Relaxed structures: amorphous Si60B25H15 at 2.359 g/cm³

A learned potential made each cell by melting and quenching, and DFT then relaxed it at 0 K.

A cell of the glass, at a fixed density (B29H17Si69), relaxed in r2SCAN+rVV10:
115
Lattice="11.6883 0 0 0 11.6883 0 0 0 11.6883" pbc="T T T"
Si 3.397 6.185 0.001
Si 0.121 7.201 0.123
Si 9.454 7.112 0.161
Si 10.269 3.698 0.282
B 1.433 10.27 0.252
B 0.589 0.115 0.41
H 9.715 0.548 0.503
B 6.727 4.809 0.475
B 6.42 6.529 0.631
Si 0.811 3.36 0.782
B 11.429 10.28 0.786
Si 6.96 10.576 0.931
B 5.122 5.381 0.958
H 7.578 6.692 1.211
Si 8.519 2.56 1.299
Si 3.155 10.199 1.414
Si 3.459 0.819 1.644
Si 9.375 5.377 1.698
Si 1.799 6.704 1.718
Si 1.259 1.354 1.76
H 5.455 2.877 1.788
B 5.861 3.999 1.824
B 7.572 4.274 1.934
B 5.295 6.811 1.989
H 4.488 7.682 2.018
B 6.985 7.169 2.254
H 7.318 8.302 2.408
Si 1.281 4.645 2.611
B 4.972 5.198 2.711
Si 11.008 9.841 2.681
Si 9.655 1.557 3.042
B 7.773 5.775 3.123
H 3.936 4.951 3.218
Si 11.62 0.311 3.33
B 6.526 4.571 3.316
Si 6.419 11.037 3.251
Si 4.861 1.033 3.373
B 6.105 6.269 3.443
Si 10.879 5.193 3.49
Si 3.491 9.507 3.744
Si 2.121 7.634 3.881
Si 9.223 10 4.138
H 6.563 3.815 4.228
Si 8.204 0.358 4.299
Si 11.604 8.352 4.428
Si 2.331 3.657 4.476
H 5.864 6.8 4.471
Si 10.272 3.172 4.553
Si 4.359 2.556 4.939
Si 8.654 6.336 4.88
B 10.664 6.619 4.861
Si 5.708 9.53 5.157
Si 7.868 8.498 5.273
Si 0.496 0.179 5.547
Si 0.586 2.493 5.521
Si 2.454 5.805 5.455
Si 2.47 10.668 5.541
H 5.002 5.249 5.772
Si 10.729 10.08 5.929
Si 6.203 3.216 6.219
Si 0.152 5.829 6.227
Si 3.913 0.631 6.267
Si 7.507 1.29 6.259
B 4.231 5.934 6.379
Si 9.171 3.239 6.639
Si 7.703 5.012 6.587
Si 4.628 7.872 6.652
Si 5.913 11.291 6.86
Si 2.598 8.932 7.165
Si 8.925 9.28 7.25
Si 0.11 3.769 7.375
H 9.519 0.629 7.557
B 8.862 1.574 7.907
B 3.535 5.419 7.889
Si 0.967 7.217 7.956
Si 3.413 1.817 8.176
Si 10.309 7.705 8.219
H 0.866 11.636 8.216
B 10.205 2.861 8.341
Si 5.595 2.61 8.401
Si 2.29 3.842 8.36
H 11.08 2.037 8.455
H 3.038 6.363 8.487
Si 7.112 5.93 8.632
Si 6.024 7.943 8.576
B 6.104 11.064 8.867
Si 5.155 4.764 9.018
Si 7.25 1.132 9.216
Si 7.522 9.633 9.158
Si 3.115 9.516 9.31
B 0.523 11.265 9.301
H 9.571 11.622 9.329
Si 11.247 9.461 9.443
Si 9.134 6.244 9.709
Si 10.324 4.301 9.753
Si 0.561 5.834 9.946
B 4.793 10.775 9.886
B 10.523 11.32 9.95
Si 3.358 0.51 10.059
B 1.417 9.914 10.192
H 0.048 1.904 10.337
Si 4.461 7.948 10.369
B 0.053 0.735 10.549
Si 2.148 4.234 10.723
B 1.574 11.574 10.691
Si 4.552 4.062 11.121
H 6.976 4.261 11.12
B 10.333 10.018 11.162
B 0.277 9.103 11.312
H 6.417 7.234 11.362
Si 8.52 9.258 11.378
Si 7.091 1.113 11.643
Si 4.759 1.706 11.589
Si 4.968 9.831 11.679
B 10.606 11.658 11.66

A cell of the glass, at a fixed density (B27H17Si66), relaxed in r2SCAN+rVV10:
110
Lattice="11.5036 0 0 0 11.5036 0 0 0 11.5036" pbc="T T T"
Si 4.488 8.423 0.118
Si 4.994 1.298 0.18
Si 2.803 9.932 0.303
Si 9.252 10.086 0.41
Si 8.518 2.646 0.602
Si 9.02 6.301 0.678
Si 7.892 8.251 1.121
Si 0.68 0.599 1.227
H 3.19 3.551 1.156
Si 6.204 11.101 1.236
Si 3.408 5.029 1.309
Si 7.671 4.557 1.561
B 0.75 6.892 1.562
Si 8.631 0.552 1.714
Si 0.128 4.705 1.815
B 10.574 6.512 2.002
Si 5.498 7.546 1.956
Si 2.77 11.379 2.112
H 2.786 8.108 2.226
Si 4.182 1.887 2.261
Si 5.559 5.246 2.276
B 1.876 5.723 2.295
Si 10.836 10.485 2.253
Si 0.425 2.429 2.584
B 1.928 7.448 2.759
B 7.274 0.205 3.048
Si 0.01 8.287 2.997
Si 8.857 3.966 3.494
B 10.323 5.305 3.49
B 9.82 7.028 3.466
Si 8.171 8.129 3.454
Si 5.531 10.663 3.455
Si 6.21 1.884 3.556
Si 2.462 2.69 3.592
Si 5.079 8.511 3.979
Si 10.197 2.101 4.064
Si 1.753 4.794 4.085
Si 2.166 10.9 4.344
Si 10.056 11.313 4.338
Si 7.978 10.275 4.424
Si 5.75 5.3 4.622
Si 2.356 7.419 4.701
B 10.613 7.908 4.755
Si 7.138 3.499 4.952
B 11.443 4.942 4.955
B 10.159 6.194 4.986
Si 6.714 7.366 5.049
Si 5.018 0.695 5.116
Si 3.589 5.554 5.296
Si 2.885 1.378 5.379
H 10.013 8.726 5.39
Si 3.409 9.269 5.387
H 9.295 6.006 5.8
Si 0.447 6.761 5.751
Si 0.346 11.041 5.822
Si 11.17 3.156 5.898
B 7.696 10.158 6.433
B 7.29 8.36 6.648
Si 6.337 0.161 6.894
Si 1.134 1.535 6.865
Si 7.482 2.244 6.893
H 8.768 10.543 6.856
H 8.044 7.701 7.322
H 6.228 8.433 7.393
Si 1.153 9.529 7.413
Si 3.509 5.647 7.539
Si 9.695 2.613 7.639
Si 3.482 9.228 7.726
B 7.012 9.441 7.847
H 1.122 4.072 7.92
Si 0.389 7.392 7.864
H 3.743 2.785 7.964
H 9.46 9.097 8.012
H 6.09 4.466 8.175
H 5.899 7.117 8.331
B 1.984 4.609 8.541
B 3.599 3.798 8.583
B 1.878 6.417 8.648
B 5.057 4.822 8.746
B 3.387 7.419 8.708
Si 5.062 10.77 8.675
B 4.962 6.591 8.798
Si 7.308 3.305 8.919
Si 10.028 8.103 8.943
Si 10.037 0.747 9.048
Si 0.326 10.809 9.103
Si 1.697 1.154 9.192
Si 9.43 4.236 9.346
B 6.851 9.953 9.371
H 7.39 6.614 9.549
Si 8.822 6.4 9.832
B 1.672 5.433 10.043
Si 8.113 11.352 9.98
B 2.641 4.012 10.052
B 4.339 4.118 10.131
Si 3.546 0.142 10.243
B 2.425 6.992 10.177
B 5.121 5.652 10.262
B 4.135 7.059 10.272
Si 6.998 1.772 10.623
H 0.604 5.367 10.568
Si 11.038 9.286 10.626
Si 0.009 1.605 10.698
H 2.197 3.137 10.717
H 4.863 3.293 10.804
B 3.386 5.504 10.902
H 6.105 5.649 10.936
Si 6.462 9.341 11.183
Si 10.536 3.601 11.368
Si 1.3 8.085 11.475

A cell of the glass, at a fixed density (B29H17Si69), relaxed in r2SCAN+rVV10:
115
Lattice="11.6883 0 0 0 11.6883 0 0 0 11.6883" pbc="T T T"
B 6.784 0.543 0.007
H 3.523 9.444 0.002
H 5.65 10.11 0.146
H 9.35 5.533 0.173
B 5.464 11.293 0.395
B 8.273 7.899 0.45
B 10.039 8.018 0.483
Si 2.119 9.365 0.542
Si 1.163 1.237 0.664
Si 7.289 2.416 0.701
Si 9.582 2.995 0.738
Si 2.023 3.489 0.685
H 5.156 7.816 0.831
Si 10.54 0.827 0.933
B 9.266 6.491 0.871
B 9.029 9.352 1.107
Si 2.534 7.327 1.488
Si 4.101 3.637 1.68
H 6.829 6.126 1.752
B 7.768 6.856 1.77
B 10.642 7.074 1.844
H 6.529 9.187 1.931
Si 2.261 11.201 1.948
B 7.658 8.611 1.956
B 10.504 8.857 1.975
H 11.45 9.583 2.048
Si 0.7 6.161 2.123
Si 4.582 11.441 2.17
B 10.529 3.206 2.484
Si 0.72 3.8 2.568
B 9.244 6.438 2.61
Si 6.799 2.753 2.946
B 9.018 9.237 2.894
Si 10.213 1.344 3.143
Si 4.645 1.88 3.185
H 9.063 5.338 3.191
B 8.242 7.658 3.295
B 9.991 7.857 3.315
Si 5.455 9.482 3.305
Si 3.855 7.61 3.381
Si 4.199 5.235 3.453
H 8.984 10.176 3.621
H 7.374 11.538 3.556
Si 8.058 1.115 3.933
Si 10.136 4.347 3.995
H 0.492 9.039 4.138
Si 6.354 4.664 4.193
Si 1.699 11.125 4.282
Si 2.461 3.783 4.366
Si 0.422 5.661 4.45
Si 7.493 6.58 4.791
Si 11.605 0.907 4.868
B 3.629 2.197 4.892
H 2.108 6.828 4.904
B 2.62 7.962 4.984
B 1.344 9.119 5.019
Si 10.916 7.568 5.06
Si 6.663 9.699 5.347
Si 3.195 0.465 5.768
B 6.365 3.733 5.9
B 1.205 4.469 5.917
Si 7.2 1.699 5.967
Si 11.681 2.878 6.223
Si 9.522 3.86 6.176
Si 6.15 7.65 6.247
Si 9.371 6.212 6.285
Si 4.952 10.822 6.393
Si 4.608 3.038 6.548
Si 3.853 7.685 6.526
Si 10.41 11.437 6.484
Si 0.838 10.463 6.638
B 7.739 3.397 6.803
Si 8.466 10.179 6.915
Si 0.48 8.142 6.977
Si 0.08 5.676 7.07
Si 2.754 4.367 7.222
B 2.097 0.123 7.43
Si 6.064 0.656 7.692
B 6.272 3.86 7.664
Si 1.009 1.675 7.919
Si 10.108 8.857 7.97
B 7.252 2.435 8.139
Si 4.214 9.398 8.058
B 5.461 2.431 8.316
Si 3.565 6.232 8.282
Si 7.014 7.275 8.329
Si 9.269 6.795 8.539
Si 10.558 0.664 8.625
Si 5.781 5.425 8.819
Si 7.306 10.829 9.009
Si 2.757 10.87 9.079
Si 2.366 3.36 9.307
Si 11.049 5.386 9.323
Si 1.633 7.419 9.31
Si 8.677 1.826 9.405
H 5.319 11.597 9.427
Si 5.948 8.906 9.529
Si 10.67 10.299 9.772
Si 4.402 2.449 9.987
Si 0.456 1.941 10.183
Si 1.157 9.595 10.151
Si 10.264 3.366 10.265
B 7.949 0.345 10.546
Si 4.319 0.224 10.554
B 0.833 6.017 10.588
B 1.788 4.6 10.747
B 6.124 5.499 10.768
H 7.318 5.622 10.901
Si 2.946 6.24 11.014
Si 5.25 7.244 11.147
H 7.695 7.951 11.097
H 10.648 8.147 11.159
Si 5.546 3.777 11.546
H 0.247 6.498 11.518
Si 9.27 10.897 11.546

A cell of the glass, at a fixed density (B29H17Si69), relaxed in r2SCAN+rVV10:
115
Lattice="11.6883 0 0 0 11.6883 0 0 0 11.6883" pbc="T T T"
B 7.925 0.263 0.056
Si 8.517 4.205 0.161
H 11.036 5.273 0.262
Si 3.33 5.631 0.256
Si 2.739 1.388 0.523
H 8.633 9.489 0.496
Si 0.061 1.842 0.722
Si 7.08 7.199 0.699
H 5.966 10.446 0.876
Si 3.267 9.531 1.016
B 1.695 3.038 1.184
Si 5.439 5.675 1.281
Si 1.243 10.434 1.592
Si 11.471 8.75 1.793
Si 3.967 11.649 1.802
Si 7.957 0.991 1.899
H 10.673 4.459 1.915
Si 5.473 3.473 2.018
Si 7.747 3.268 2.132
Si 7.746 8.693 2.347
Si 2.412 6.009 2.361
H 8.652 6.545 2.627
Si 5.96 0.245 2.862
Si 11.224 1.194 3.008
Si 2.005 3.825 3.003
B 10.322 4.629 3.04
Si 4.232 8.75 2.995
Si 0.564 7.114 3.129
Si 9.776 9.434 3.086
Si 4.451 6.554 3.313
Si 9.336 11.657 3.379
B 9.135 5.854 3.475
Si 2.335 11.339 3.495
B 8.704 4.153 3.563
Si 6.205 9.756 3.588
Si 4.108 3.369 3.923
B 10.803 6.025 3.964
Si 10.248 2.865 4.146
Si 0.216 4.344 4.474
Si 4.947 1.363 4.603
B 8.182 5.275 4.803
Si 2.964 9.516 4.768
Si 1.047 1.029 4.858
H 7.044 5.531 4.989
Si 1.134 8.182 5.036
B 9.45 6.471 5.132
Si 10.819 9.376 5.196
B 4.944 6.696 5.266
H 6.056 7.132 5.392
Si 8.329 0.173 5.515
Si 8.517 3.389 5.517
Si 4.46 4.844 5.748
B 10.911 5.689 5.735
H 4.076 7.413 5.725
Si 7.264 9.704 5.661
Si 6.828 1.903 5.835
Si 9.044 8.24 6.097
H 10.451 4.567 6.312
B 9.251 5.134 6.25
Si 11.685 11.179 6.356
Si 3.876 0.872 6.632
Si 1.982 2.344 6.634
Si 2.318 4.771 6.704
Si 0.731 6.581 6.659
Si 3.523 10.249 6.92
Si 9.947 0.872 7.113
H 8.84 5.406 7.323
Si 5.762 9.499 7.428
Si 5.681 1.766 7.851
Si 5.206 4.014 7.875
H 2.749 7.619 8.03
Si 1.365 10.168 8.065
Si 5.444 7.372 8.418
Si 0.143 8.051 8.389
Si 9.419 8.399 8.447
Si 8.482 0.016 8.629
Si 10.819 2.608 8.574
B 3.498 7.159 8.846
B 6.773 10.56 8.806
Si 1.298 1.836 8.87
Si 3.151 4.757 8.9
Si 6.699 5.487 8.869
B 6.591 0.654 9.206
Si 10.759 4.888 9.163
Si 8.871 6.277 9.282
B 1.56 11.592 9.453
B 8.395 9.914 9.567
H 2.758 11.564 9.615
H 3.99 1.771 9.673
B 2.234 3.282 10.004
H 4.543 10.968 9.997
H 8.348 2.279 10.129
B 5.72 11.126 10.103
B 7.988 1.154 10.241
B 2.72 6.423 10.191
Si 0.729 6.646 10.252
B 6.816 9.758 10.343
B 9.118 11.422 10.538
B 3.59 2.348 10.641
Si 5.963 8.053 10.585
H 10.526 9.053 10.67
H 10.301 11.537 10.65
Si 10.372 3.152 10.888
Si 6.379 4.436 10.93
Si 3.734 8.031 10.95
B 6.426 0.819 10.963
B 11.656 4.825 11.024
B 8.16 10.233 11.349
Si 1.01 0.031 11.36
B 1.155 3.758 11.359
Si 10.899 7.884 11.507
Si 5.356 2.418 11.595
B 2.812 3.508 11.613
Si 9.067 6.427 11.589
B 6.553 10.873 11.627

A cell of the glass, at a fixed density (B27H17Si66), relaxed in r2SCAN+rVV10:
110
Lattice="11.5036 0 0 0 11.5036 0 0 0 11.5036" pbc="T T T"
B 6.353 0.832 0.09
B 0.565 4.232 0.075
Si 2.45 8.933 0.17
Si 3.381 3.005 0.48
Si 6.273 7.886 0.482
Si 7.888 11.128 0.587
Si 6.849 4.232 0.843
Si 4.691 11.435 0.948
B 8.84 4.091 0.979
Si 3.408 5.275 1.074
Si 5.518 2.382 1.188
B 9.921 2.687 1.151
B 9.817 5.545 1.228
Si 2.542 1.009 1.434
B 7.191 9.369 1.437
B 0.049 3.303 1.465
B 0.013 5.077 1.549
Si 11.46 11.171 1.458
Si 5.566 5.956 1.662
H 9.26 6.55 1.713
Si 8.927 8.516 1.693
Si 9.432 0.861 1.797
H 0.814 2.718 2.161
B 10.159 4.108 2.225
Si 2.095 8.193 2.356
Si 1.597 5.93 2.505
Si 5.603 10.043 2.522
Si 0.356 9.558 3.005
Si 1.347 0.281 3.452
Si 4.998 2.374 3.499
Si 3.768 9.135 3.731
Si 9.855 8.7 3.812
Si 8.388 0.615 3.865
Si 5.715 6.194 3.869
Si 6.024 0.27 4.032
H 8.475 6.122 4.039
H 7.061 8.861 4.101
Si 10.294 3.636 4.178
Si 2.777 3.01 4.361
B 2.885 10.872 4.426
H 3.678 0.266 4.54
Si 0.55 2.132 4.68
Si 2.44 5.302 4.661
B 7.49 6.385 4.657
B 6.596 7.921 4.663
B 4.77 7.783 4.823
B 4.181 6.104 5.126
Si 8.597 2.437 5.199
Si 6.434 3.266 5.157
Si 9.264 10.474 5.204
Si 10.723 7.213 5.334
H 2.303 10.678 5.551
Si 1.098 8.533 5.817
Si 10.565 5.062 6.019
B 7.318 7.279 6.118
B 5.829 8.15 6.192
Si 6.994 5.214 6.274
B 4.401 7.196 6.44
Si 5.683 11.491 6.354
Si 3.208 2.325 6.498
Si 11.167 10.271 6.529
B 4.854 5.517 6.584
H 8.273 7.691 6.692
H 5.868 9.202 6.722
Si 1.232 5.286 6.819
Si 5.444 2.202 6.942
Si 2.393 0.21 6.96
Si 7.739 10.729 6.955
Si 0.083 1.91 7.105
B 5.906 6.741 7.239
Si 2.951 8.298 7.217
H 4.352 4.688 7.28
Si 9.272 2.356 7.442
Si 10.538 8.21 7.429
Si 8.847 4.622 7.579
B 0.556 0.071 7.676
Si 4.063 10.326 7.739
Si 1.735 3.344 7.967
Si 1.117 7.268 8.194
H 6.125 6.886 8.399
Si 7.995 0.818 8.702
Si 7.703 9.499 8.835
Si 5.518 2.827 9.15
H 11.055 4.287 9.22
Si 9.031 7.717 9.211
H 3.121 5.548 9.268
Si 0.099 10.776 9.423
Si 5.5 9.8 9.543
Si 8.286 5.599 9.59
Si 3.439 0.368 9.693
Si 3.215 2.694 9.651
B 6.379 1.225 9.959
Si 0.729 8.571 10.15
Si 6.165 4.806 10.16
Si 9.257 10.818 10.179
H 8.717 2.645 10.358
B 10.818 4.203 10.389
Si 4.059 5.909 10.372
B 5.234 11.48 10.518
Si 4.383 8.165 10.666
H 0.113 1.79 10.834
B 9.479 3.245 11.048
H 11.469 6.616 10.991
H 7.189 7.26 10.971
B 9.429 5.008 11.082
Si 10.076 8.701 11.083
H 1.675 4.346 11.183
Si 1.683 11.098 11.211
B 11.139 2.763 11.339
B 11.028 5.613 11.444

A cell of the glass, at a fixed density (B29H17Si69), relaxed in r2SCAN+rVV10:
115
Lattice="11.6883 0 0 0 11.6883 0 0 0 11.6883" pbc="T T T"
H 7.413 3.782 0.081
Si 4.959 10.915 0.138
Si 4.572 8.669 0.163
Si 4.606 2.656 0.333
Si 6.917 2.217 0.388
Si 10.099 5.068 0.745
Si 2.783 0.207 0.775
Si 9.18 1.469 0.778
Si 2.402 5.371 0.927
B 0.707 11.179 0.989
Si 1.696 3.142 1.09
Si 6.282 6.163 1.328
Si 8.405 8.366 1.329
Si 7.923 4.518 1.433
Si 10.478 7.297 1.409
Si 8.587 10.824 1.418
B 3.221 1.957 1.595
H 2.252 9.269 1.806
Si 11.207 3.277 1.874
B 1.929 10.422 1.964
Si 6.35 11.123 2.024
Si 4.639 7.611 2.289
B 9.907 1.888 2.61
B 0.356 10.732 2.61
Si 8.162 2.836 3.006
Si 2.923 6.154 3.004
Si 10.251 11.494 2.992
B 11.199 7.832 3.167
Si 4.22 2.115 3.313
Si 6.427 1.368 3.35
Si 5.794 9.3 3.442
B 0.19 9.287 3.474
Si 7.966 8.569 3.578
Si 0.093 4.452 3.746
H 6.66 5.438 3.834
Si 0.86 6.596 3.967
H 10.376 7.632 4.04
Si 2.024 10.919 3.958
H 8.361 7.256 4.104
B 10.488 1.54 4.18
Si 3.521 4.17 4.178
H 8.26 3.557 4.314
H 9.123 5.629 4.381
Si 8.868 10.429 4.674
Si 0.602 0.979 4.826
H 4.577 7.499 4.848
H 1.999 8.258 4.759
Si 3.789 0.392 4.852
H 0.159 9.258 4.863
Si 1.523 3.211 4.995
B 6.306 5.516 4.971
B 1.448 9.31 4.981
Si 10.009 4.768 5.205
Si 7.251 0.347 5.333
Si 5.408 10.498 5.396
H 6.258 2.97 5.509
B 4.695 4.99 5.495
B 5.118 6.683 5.528
Si 9.748 2.467 5.795
H 7.522 7.726 5.849
B 6.073 4.06 5.951
B 6.804 6.811 6.079
Si 0.025 6.134 6.167
B 7.357 5.193 6.347
H 8.526 4.907 6.374
B 8.223 1.496 6.697
B 4.177 5.985 6.855
Si 9.297 9.788 6.88
Si 3.104 0.964 6.965
H 3.035 6.311 7.028
Si 1.185 9.52 6.963
Si 0.904 0.162 7.057
B 4.776 4.357 7.128
B 5.495 7.07 7.181
Si 5.214 9.043 7.24
Si 1.168 4.238 7.306
Si 10.997 8.118 7.373
B 6.452 4.437 7.631
Si 9.54 0.269 7.737
Si 11.122 2.662 7.682
Si 3.335 3.155 7.726
B 6.891 6.15 7.717
Si 7.518 2.835 8.085
B 5.279 5.66 8.24
Si 7.219 9.767 8.229
Si 3.083 9.036 8.257
B 11.418 0.834 8.488
H 7.717 6.541 8.481
Si 3.982 11.138 8.502
Si 9.464 3.235 9.285
Si 10.208 7.383 9.444
Si 0.816 4.883 9.575
Si 5.954 11.238 9.674
B 0.538 11.617 9.682
Si 6.676 1.679 9.831
B 4.758 5.966 9.839
Si 8.266 8.522 9.837
Si 8.763 0.606 9.865
Si 3.559 2.369 9.917
H 3.952 4.97 9.959
Si 3.581 7.611 10.047
Si 2.495 0.29 10.068
Si 10.246 5.182 10.09
B 11.566 1.464 10.224
Si 1.321 2.854 10.541
H 7.081 5.231 10.587
B 10.001 1.911 10.753
Si 1.695 6.633 10.819
B 6.161 5.933 10.897
Si 9.22 10.35 10.932
Si 11.548 10.227 10.981
Si 11.605 7.97 11.193
B 0.749 0.453 11.363
Si 6.712 7.873 11.39
Si 4.514 4.953 11.649
